Relaxed surfaces of MnSiCo6 (Amm2)

Miller indices refer to the conventional cell with roughly a = 4.0 Å, b = 5.6 Å, c = 7.9 Å. A slab's termination, or an adsorbate's site, needn't be the most stable one. Unless it was free, the lattice is the bulk crystal's, which may come from another functional.

A (122) slab (36 Co, 6 Mn and 6 Si atoms, net moment 84.1 μB), relaxed in r2SCAN with the first 16 atoms held:
48
Lattice="4.869 0 0 1.5466 9.172 0 0 0 24.3188" pbc="T T F"
Co 2.433 3.436 11.135
Mn 4.883 3.429 11.147
Co 3.997 5.727 11.138
Co 3.25 8.025 11.129
Co 0.837 1.108 11.195
Co 3.259 1.129 11.159
Si 1.567 5.704 11.178
Co 5.664 8.005 11.163
Co 1.703 2.277 13.124
Co 2.433 6.86 13.13
Mn 4.883 6.853 13.141
Co 3.997 9.151 13.133
Co 4.117 2.257 13.158
Co 0.837 4.532 13.19
Co 3.259 4.553 13.154
Si 1.567 9.128 13.173
Mn 1.601 5.713 6.979
Co 3.229 1.107 7.236
Co 0.818 1.18 7.191
Si 3.162 8.05 7.189
Co 5.583 8.061 7.183
Co 2.37 3.345 7.295
Co 4.82 3.445 7.261
Co 4.016 5.772 7.276
Mn 0.035 0 9.131
Co 3.231 4.57 9.108
Co 4.849 6.878 9.15
Si 1.547 2.25 9.195
Co 3.991 2.287 9.168
Co 0.805 4.605 9.151
Co 2.4 6.836 9.18
Co 4.001 9.153 9.183
Co 0.883 1.098 15.108
Co 2.47 3.441 15.13
Co 1.678 5.71 15.146
Co 5.703 7.951 15.143
Mn 3.326 1.115 15.16
Si 4.892 3.368 15.172
Co 4.08 5.669 15.156
Co 3.275 7.991 15.155
Co 1.72 2.253 17.046
Co 0.875 4.531 16.994
Co 2.45 6.888 17.035
Co 4.165 2.209 17.12
Si 4.903 6.796 17.131
Co 1.608 9.132 17.06
Co 4.068 9.101 17.119
Mn 3.326 4.557 17.313

A (011) slab (18 Co, 3 Mn and 3 Si atoms, net moment 42.2 μB), relaxed in r2SCAN with the first 8 atoms held:
24
Lattice="3.9627 0 0 0 4.869 0 0 0 27.0057" pbc="T T F"
Co 1.981 0.872 11.757
Si 1.981 3.302 11.804
Co 0 2.436 12.908
Mn 0 4.855 12.921
Co 1.981 1.61 14.09
Co 1.981 4.032 14.131
Co 0 0.752 15.249
Co 0 3.166 15.21
Si 1.981 1.788 7.314
Co 1.981 4.262 7.253
Mn 0 3.222 8.189
Co 0 0.81 8.312
Co 1.981 0.063 9.486
Co 1.981 2.503 9.553
Co 0 1.611 10.588
Co 0 4.052 10.608
Co 1.981 2.418 16.355
Si 1.981 4.853 16.427
Co 0 3.958 17.487
Mn 0 1.522 17.557
Co 1.981 0.692 18.762
Co 1.981 3.122 18.773
Co 0 4.681 19.661
Co 0 2.265 19.805

A (001) slab (18 Co, 3 Mn and 3 Si atoms, net moment 42.1 μB), relaxed in r2SCAN with the first 8 atoms held:
24
Lattice="3.9627 0 0 0 5.688 0 0 0 24.1943" pbc="T T F"
Co 1.981 0 11.111
Co 0 1.442 11.092
Si 1.981 2.844 11.15
Co 0 4.246 11.092
Co 0 0 13.029
Co 1.981 1.381 13.102
Mn 0 2.844 13.063
Co 1.981 4.307 13.102
Co 0 1.433 7.123
Co 0 4.255 7.123
Si 1.981 0 7.229
Co 1.981 2.844 7.231
Co 0 2.844 9.028
Mn 0 0 9.076
Co 1.981 1.46 9.184
Co 1.981 4.228 9.184
Co 1.981 2.844 15.034
Si 1.981 0 15.127
Co 0 1.371 15.05
Co 0 4.317 15.05
Co 1.981 1.517 16.927
Co 0 2.844 16.908
Co 1.981 4.171 16.927
Mn 0 0 17.209

A (100) slab (18 Co, 3 Mn and 3 Si atoms, net moment 42 μB), relaxed in r2SCAN with the first 8 atoms held:
24
Lattice="4.869 0 0 -1.5466 4.6168 0 0 0 24.1866" pbc="T T F"
Si 3.302 1.128 11.103
Co 0.872 1.174 11.103
Co 2.486 3.417 11.103
Co 0.063 3.458 11.103
Co 2.436 0.023 13.084
Mn 4.855 0.01 13.084
Co 1.619 2.339 13.084
Co 4.074 2.299 13.084
Co 0.851 1.167 7.138
Co 2.486 3.439 7.138
Si 3.278 1.145 7.181
Co 0.041 3.474 7.245
Mn 4.856 0.009 9.097
Co 1.631 2.33 9.07
Co 2.435 0.021 9.157
Co 4.076 2.301 9.157
Si 3.286 1.139 15.039
Co 0.844 1.167 15.068
Co 2.484 3.445 15.068
Co 0.058 3.462 15.082
Co 2.452 0.016 16.919
Co 4.086 2.287 16.919
Co 1.676 2.298 16.985
Mn -1.529 4.604 17.239
